Relaxed crystal structures

PdCrF6 (P-1), relaxed in r2SCAN+U+rVV10:
{"group": "P-1", "cell": {"a": 4.827, "b": 4.831, "c": 5.272, "alpha": 63.65, "beta": 89.64, "gamma": 61.17}, "sites": [["Pd", "1a", 0, 0, 0], ["Cr", "1f", 0.5, 0, 0.5], ["F", "2i", 0.104, 0.1577, 0.2535], ["F", "2i", 0.2518, 0.1645, 0.7423], ["F", "2i", 0.4345, 0.4613, 0.2667]]}
